Relaxed structures: Ag3Sn with Ni on 4 of 18 Ag sites and Bi on 1 of 6 Sn sites

The cell and atoms relaxed within their starting symmetry. The learned potential PET-MAD chose the sites of any additives.

The crystal (Ag14BiNi4Sn5), relaxed in r2SCAN:
24
Lattice="5.9883 0.0997 -0.1654 2.8691 7.4895 -0.0102 0.2329 1.7758 9.5147" pbc="T T T"
Ag 6.675 5.807 -0.016
Ag 3.62 5.756 0.068
Sn 5.208 3.254 0.662
Ag 2.213 3.277 0.781
Ag 3.762 0.776 1.489
Ag 0.793 0.727 1.571
Ag 5.217 5.836 2.553
Sn 2.227 5.805 2.809
Ag 6.777 3.317 3.087
Ag 3.775 3.267 3.17
Ag 5.336 1.001 3.915
Sn 2.348 0.943 4.218
Ni 6.719 6.362 4.826
Ni 3.824 6.313 4.905
Sn 5.323 4.254 5.432
Ag 2.329 4.185 5.5
Ni 3.967 2.109 5.972
Ni 0.791 2.057 6.06
Sn 8.297 7.538 6.64
Ag 5.309 7.452 6.911
Ag 6.875 5.256 7.684
Ag 3.864 5.207 7.767
Bi 2.433 2.537 8.24
Ag 5.431 2.591 8.329
